Relaxed structures: Pd(111) on Mg2SiO4(100) (olivine structure)

The metal film is strained to fit the substrate, and the learned potential PET-MAD placed it. DFT then relaxed the substrate's upper half and the film's two nearest planes, with the rest of the film rigid.

The substrate's slab alone (24 Mg, 48 O and 12 Si atoms), relaxed in r2SCAN+rVV10:
84
Lattice="0 4.7432 0 -17.8671 0 0 0 0 28.9113" pbc="T T F"
Mg -13.403 2.573 5.5
Mg -7.447 2.573 5.5
Mg -1.492 2.573 5.5
O -17.712 3.409 5.678
O -15.049 3.409 5.678
O -11.757 3.409 5.678
O -9.093 3.409 5.678
O -5.801 3.409 5.678
O -3.137 3.409 5.678
Si -16.38 2.757 6.356
Si -10.425 2.757 6.356
Si -4.469 2.757 6.356
O -16.38 1.165 6.511
O -10.424 1.165 6.511
O -4.469 1.165 6.511
O -13.402 1.255 6.859
O -7.447 1.255 6.859
O -1.491 1.255 6.859
Mg -17.819 0.024 7.341
Mg -14.941 0.024 7.342
Mg -11.864 0.024 7.341
Mg -8.986 0.024 7.342
Mg -5.908 0.024 7.341
Mg -3.03 0.024 7.342
O -16.38 3.463 7.875
O -10.424 3.463 7.875
O -4.469 3.463 7.875
O -13.402 3.612 8.245
O -7.446 3.612 8.245
O -1.491 3.612 8.245
Si -13.402 2.004 8.363
Si -7.446 2.004 8.363
Si -1.49 2.004 8.363
O -12.104 1.299 9.05
O -6.149 1.299 9.05
O -0.193 1.299 9.05
O -14.699 1.299 9.05
O -8.743 1.299 9.05
O -2.788 1.299 9.05
Mg -16.378 2.33 9.618
Mg -10.423 2.33 9.618
Mg -4.467 2.33 9.618
Mg -13.402 4.713 10.202
Mg -7.446 4.713 10.202
Mg -1.491 4.713 10.202
O -17.678 3.672 10.746
O -15.082 3.673 10.746
O -11.723 3.672 10.746
O -9.126 3.673 10.746
O -5.767 3.672 10.746
O -3.171 3.673 10.746
Si -16.38 4.378 11.431
Si -10.425 4.378 11.431
Si -4.469 4.378 11.431
O -16.38 1.243 11.55
O -10.424 1.243 11.55
O -4.469 1.243 11.55
O -13.403 1.098 11.928
O -7.447 1.098 11.928
O -1.491 1.098 11.928
Mg -14.843 2.4 12.456
Mg -11.962 2.4 12.455
Mg -8.887 2.4 12.456
Mg -6.007 2.4 12.455
Mg -2.931 2.4 12.456
Mg -0.051 2.4 12.455
O -16.38 3.631 12.938
O -10.425 3.631 12.938
O -4.469 3.631 12.938
O -13.403 3.543 13.286
O -7.447 3.543 13.286
O -1.491 3.543 13.286
Si -13.403 0.391 13.447
Si -7.447 0.391 13.447
Si -1.491 0.391 13.447
O -14.735 1.043 14.124
O -12.071 1.043 14.124
O -8.779 1.043 14.124
O -6.115 1.043 14.124
O -2.823 1.043 14.124
O -0.159 1.043 14.124
Mg -16.381 0.206 14.296
Mg -10.425 0.206 14.296
Mg -4.469 0.206 14.296

The strained film alone (52 Pd atoms), relaxed in r2SCAN+rVV10:
52
Lattice="0 4.7432 0 -17.8671 0 0 0 0 28.9113" pbc="T T F"
Pd -13.615 0.214 16.571
Pd -10.866 0.579 16.571
Pd -8.117 0.944 16.571
Pd -5.368 1.308 16.571
Pd -2.619 1.673 16.571
Pd -17.738 2.038 16.571
Pd -14.989 2.403 16.571
Pd -12.24 2.768 16.571
Pd -9.492 3.133 16.571
Pd -6.743 3.498 16.571
Pd -3.994 3.862 16.571
Pd -1.245 4.227 16.571
Pd -16.363 4.592 16.571
Pd -6.523 0.364 18.813
Pd -3.774 0.729 18.813
Pd -1.026 1.094 18.813
Pd -16.144 1.459 18.813
Pd -13.395 1.823 18.813
Pd -10.646 2.188 18.813
Pd -7.898 2.553 18.813
Pd -5.149 2.918 18.813
Pd -2.4 3.283 18.813
Pd -17.518 3.648 18.813
Pd -14.77 4.013 18.813
Pd -12.021 4.378 18.813
Pd -9.272 4.742 18.813
Pd -2.221 0.134 21.037
Pd -17.339 0.499 21.037
Pd -14.59 0.864 21.037
Pd -11.841 1.229 21.037
Pd -9.092 1.594 21.037
Pd -6.344 1.959 21.037
Pd -3.595 2.324 21.037
Pd -0.846 2.688 21.037
Pd -15.964 3.053 21.037
Pd -13.216 3.418 21.037
Pd -10.467 3.783 21.037
Pd -7.718 4.148 21.037
Pd -4.969 4.513 21.037
Pd -13.216 0.256 23.284
Pd -10.467 0.621 23.284
Pd -7.718 0.986 23.284
Pd -4.969 1.351 23.284
Pd -2.22 1.715 23.284
Pd -17.339 2.08 23.284
Pd -14.59 2.445 23.284
Pd -11.841 2.81 23.284
Pd -9.092 3.175 23.284
Pd -6.344 3.54 23.284
Pd -3.595 3.905 23.284
Pd -0.846 4.269 23.284
Pd -15.964 4.634 23.284
